Relaxed structures: C2/c Y2SiO5(20-1) on Pnma Ca3SiO(100)

2 cells of Y2SiO5(20-1) on 2 of Ca3SiO(100), with [010] along [001]; the film is strained by +4.9% and −0.8% in the plane and −1.2% along its normal. The learned potential PET-MAD placed the film on the substrate, for up to three pairs of terminations. DFT then relaxed up to 6 Å on each side of the interface, with the rest of the substrate held and the rest of the film rigid, and the same atoms of each slab alone.

The interface (Ca84O148Si52Y48), relaxed in r2SCAN+rVV10:
332
Lattice="6.652 0 0 0 18.749 0 0 0 57.6" pbc="T T F"
Ca 1.133 4.714 6.711
Ca 1.132 9.354 6.711
Ca 1.133 14.089 6.711
Ca 1.132 18.728 6.711
Ca 3.561 7.03 7.815
Ca 3.561 16.405 7.815
Ca 3.322 2.344 7.924
O 3.124 4.708 7.901
O 3.124 9.35 7.901
Ca 3.322 11.718 7.924
O 3.124 14.083 7.901
O 3.124 18.725 7.901
Si 0.129 2.345 8.118
Si 0.129 11.719 8.118
Si 0.075 7.033 8.154
Si 0.075 16.407 8.154
Ca 5.101 0.086 9.421
Ca 5.102 4.599 9.421
Ca 5.101 9.461 9.421
Ca 5.102 13.974 9.421
Ca 1.805 4.823 9.762
Ca 1.804 9.234 9.762
Ca 1.805 14.197 9.762
Ca 1.804 18.608 9.762
Ca 0.161 2.344 11.252
Si 3.381 2.345 11.259
O 0.014 4.689 11.282
Si 3.365 7.034 11.289
Ca 6.421 7.03 11.287
O 0.014 9.372 11.282
Ca 0.161 11.718 11.252
Si 3.381 11.72 11.259
O 0.014 14.063 11.282
Si 3.365 16.408 11.289
Ca 6.421 16.405 11.287
O 0.014 18.747 11.282
Ca 1.707 4.842 12.862
Ca 1.707 9.219 12.862
Ca 1.707 14.217 12.862
Ca 1.707 18.594 12.862
Ca 5.033 0.155 12.951
Ca 5.033 4.532 12.951
Ca 5.033 9.53 12.951
Ca 5.033 13.907 12.951
Si 0.003 7.031 14.548
Si 0.003 16.405 14.548
O 3.326 0 14.564
Ca 3.108 2.344 14.562
Si 6.649 2.344 14.581
O 3.326 4.687 14.564
Ca 3.544 7.031 14.567
O 3.326 9.374 14.564
Ca 3.108 11.718 14.562
Si 6.649 11.718 14.581
O 3.326 14.062 14.564
Ca 3.544 16.405 14.567
Ca 1.619 4.842 16.178
Ca 1.619 9.219 16.178
Ca 1.619 14.217 16.178
Ca 1.619 18.594 16.178
Ca 4.945 0.155 16.267
Ca 4.945 4.532 16.267
Ca 4.945 9.53 16.267
Ca 4.945 13.907 16.267
O 0 0 17.881
Ca 0.218 2.344 17.878
Si 3.329 2.344 17.897
O 0 4.687 17.881
Si 3.323 7.031 17.864
Ca 6.434 7.031 17.883
O 0 9.374 17.881
Ca 0.218 11.718 17.878
Si 3.329 11.718 17.897
O 0 14.062 17.881
Si 3.323 16.405 17.864
Ca 6.434 16.405 17.883
Ca 1.707 4.842 19.494
Ca 1.707 9.219 19.494
Ca 1.707 14.217 19.494
Ca 1.707 18.594 19.494
Ca 5.033 0.155 19.583
Ca 5.033 4.532 19.583
Ca 5.033 9.53 19.583
Ca 5.033 13.907 19.583
O 3.326 0 21.197
Ca 3.108 2.344 21.194
Si 6.649 2.344 21.213
O 3.326 4.687 21.197
Si 0.003 7.031 21.18
Ca 3.544 7.031 21.199
O 3.326 9.374 21.197
Ca 3.108 11.718 21.194
Si 6.649 11.718 21.213
O 3.326 14.062 21.197
Si 0.003 16.405 21.18
Ca 3.544 16.405 21.199
Ca 1.619 4.842 22.81
Ca 1.619 9.219 22.81
Ca 1.619 14.217 22.81
Ca 1.619 18.594 22.81
Ca 4.945 0.155 22.899
Ca 4.945 4.532 22.899
Ca 4.945 9.53 22.899
Ca 4.945 13.907 22.899
Ca 0.195 2.281 24.433
Si 3.292 2.299 24.445
O 0.007 4.668 24.398
Si 3.308 7.031 24.428
Si 3.3 11.726 24.39
Ca 6.502 7.073 24.488
O 6.647 9.427 24.5
Ca 0.218 11.787 24.547
Si 3.268 16.448 24.501
O 6.626 18.684 24.538
O 6.569 14.077 24.569
Ca 6.558 16.358 24.558
Ca 4.909 4.522 25.911
Ca 4.828 0.001 26.132
Ca 4.883 9.672 26.132
Ca 4.66 14.048 26.079
Ca 1.61 4.703 26.156
Ca 1.639 9.376 26.282
Ca 1.546 18.642 26.399
Ca 1.52 14.038 26.792
Si 6.626 2.329 27.41
Si 0.042 6.943 27.428
O 3.509 4.628 27.609
Ca 3.278 6.922 27.647
Ca 3.051 2.42 27.779
Si 0.023 11.569 27.823
O 3.547 9.202 27.916
O 3.482 0.145 28.039
O 3.415 14.347 27.959
Si 6.478 16.458 28.186
Ca 3.114 16.579 28.554
Ca 5.569 4.681 28.872
Ca 2.825 11.009 29.043
Ca 5.636 8.922 29.083
Ca 5.19 13.77 29.125
Ca 5.481 0.517 29.25
O 4.198 12.164 30.635
O 6.136 3.761 30.757
O 2.287 17.17 30.971
O 2.86 9.75 31.144
Y 0.09 16.572 31.097
O 5.126 8.203 31.227
O 0.057 0.191 31.362
Y 3.06 7.223 31.41
Y 2.216 0.597 31.529
O 5.061 14.549 31.546
O 1.314 5.641 31.631
O 4.348 1.296 31.678
Si 0.777 4.086 31.707
O 2.021 3.001 31.785
Si 4.199 13.187 31.866
Y 4.911 10.225 32.149
O 0.54 10.891 32.158
Y 4.334 3.709 32.273
Si 5.427 0.285 32.397
Si 1.793 9.879 32.38
O 4.966 17.466 32.376
Y 0.516 13.22 32.492
O 2.763 13.572 32.485
O 1.404 8.31 32.605
Y 3.172 16.108 32.642
Y 6.311 6.919 32.677
O 4.186 5.966 32.803
O 0.892 15.449 32.882
O 6.517 4.08 33.076
O 5 12.408 33.076
O 2.503 18.292 33.522
O 5.516 8.852 33.748
O 2.715 10.383 33.666
O 5.829 0.855 33.854
O 4.229 3.635 34.502
O 0.949 13.095 34.569
Y 3.193 12.389 34.746
Y 6.546 2.912 34.84
O 3.019 15.269 34.836
O 6.237 6.117 34.895
Y 4.044 5.894 35.115
Y 0.801 15.358 35.145
Si 2.16 18.659 35.066
O 1.624 1.456 35.217
O 2.062 6.901 35.308
Si 5.356 9.239 35.298
O 5.408 16.239 35.34
O 4.8 10.777 35.473
O 1.423 4.318 35.726
O 1.077 17.602 35.669
Si 0.9 5.883 35.836
O 4.78 13.631 35.797
Y 5.651 18.49 35.849
Y 2.336 9.16 35.852
Si 4.287 15.189 35.875
O 4.347 8.172 35.986
O 0.107 9.246 36.098
O 3.433 18.62 36.098
Y 3.208 2.723 36.248
Y 6.534 12.097 36.248
O 5.456 2.024 36.439
O 2.13 11.399 36.439
O 3.861 4.822 37.105
O 0.535 14.196 37.105
O 0.533 6.237 37.373
O 3.859 15.611 37.373
O 2.124 9.04 38.042
O 5.45 18.414 38.042
Y 6.531 8.336 38.227
Y 3.205 17.711 38.227
O 3.428 1.83 38.38
O 0.102 11.204 38.38
Y 5.644 1.939 38.632
Si 4.236 5.268 38.619
Y 2.318 11.314 38.632
Si 0.91 14.642 38.619
O 1.042 2.881 38.746
O 4.368 12.256 38.746
O 4.791 6.808 38.752
O 1.465 16.183 38.752
O 1.564 0.274 39.221
O 5.309 4.203 39.237
O 4.89 9.649 39.221
O 1.983 13.578 39.237
Y 0.71 5.146 39.347
Y 4.036 14.521 39.347
Si 2.117 1.815 39.357
Si 5.443 11.189 39.357
O 2.924 5.258 39.596
O 6.25 14.632 39.596
Y 3.149 8.121 39.746
Y 6.475 17.496 39.746
O 0.902 7.422 39.937
O 4.228 16.797 39.937
O 5.823 0.844 40.603
O 2.497 10.218 40.603
O 2.497 2.257 40.871
O 5.823 11.631 40.871
O 0.906 5.06 41.539
O 4.232 14.434 41.539
Y 3.154 4.355 41.724
Y 6.48 13.73 41.724
O 2.93 7.225 41.877
O 6.256 16.6 41.877
Si 5.447 1.291 42.116
Y 0.714 7.333 42.131
Si 2.122 10.666 42.116
Y 4.04 16.707 42.131
O 4.89 2.83 42.246
O 5.316 8.277 42.245
O 1.564 12.205 42.246
O 1.989 17.651 42.245
O 4.376 0.226 42.738
O 4.794 5.67 42.72
O 1.05 9.601 42.738
O 1.468 15.044 42.72
Y 2.323 1.167 42.845
Y 5.649 10.542 42.845
Si 4.24 7.21 42.856
Si 0.914 16.585 42.856
O 0.107 1.287 43.094
O 3.433 10.662 43.094
Y 6.534 4.138 43.244
Y 3.208 13.513 43.244
O 2.13 3.44 43.435
O 5.456 12.815 43.435
O 0.535 6.238 44.101
O 3.861 15.612 44.101
O 3.859 7.653 44.369
O 0.533 17.027 44.369
O 2.124 1.081 45.038
O 5.45 10.455 45.038
Y 6.531 0.378 45.222
Y 3.205 9.752 45.222
O 0.102 3.246 45.376
O 3.428 12.62 45.376
Y 2.318 3.355 45.628
Si 0.91 6.684 45.615
Y 5.644 12.73 45.628
Si 4.236 16.058 45.615
O 4.368 4.297 45.742
O 1.465 8.224 45.748
O 1.042 13.671 45.742
O 4.791 17.599 45.748
O 4.835 1.69 46.038
O 1.509 11.064 46.038
O 2.037 5.621 46.132
O 5.363 14.996 46.132
Si 5.416 3.195 46.329
Y 4.079 6.515 46.274
Si 2.09 12.57 46.329
Y 0.753 15.89 46.274
O 6.297 6.615 46.663
O 2.971 15.989 46.663
Y 3.223 0.164 46.782
Y 6.549 9.538 46.782
O 4.295 8.806 46.931
O 0.969 18.18 46.931
O 2.413 2.181 47.603
O 5.739 11.556 47.603
O 5.624 3.521 47.894
O 2.298 12.896 47.894
O 4.945 0.041 48.418
O 1.619 9.416 48.418
O 4.115 6.454 48.52
O 0.789 15.828 48.52
Y 6.306 5.746 48.88
Y 2.98 15.12 48.88
Si 1.825 2.695 49.031
O 1.361 4.286 48.954
Y 3.817 8.744 48.971
Si 5.151 12.07 49.031
O 4.687 13.661 48.954
Y 0.491 18.119 48.971
O 6.042 8.347 49.359
O 2.716 17.721 49.359
O 0.691 1.639 49.536
O 4.017 11.013 49.536
Y 5.182 2.368 49.809
Si 0.951 8.668 49.766
Y 1.856 11.742 49.809
Si 4.277 18.043 49.766
O 1.679 7.163 49.892
O 5.005 16.538 49.892
Y 3.116 5.248 49.974
Y 6.442 14.623 49.974
O 3.069 2.913 50.061
O 6.395 12.288 50.061
O 5.18 4.622 50.368
O 1.854 13.997 50.368
O 4.73 0.36 50.872
O 1.404 9.734 50.872
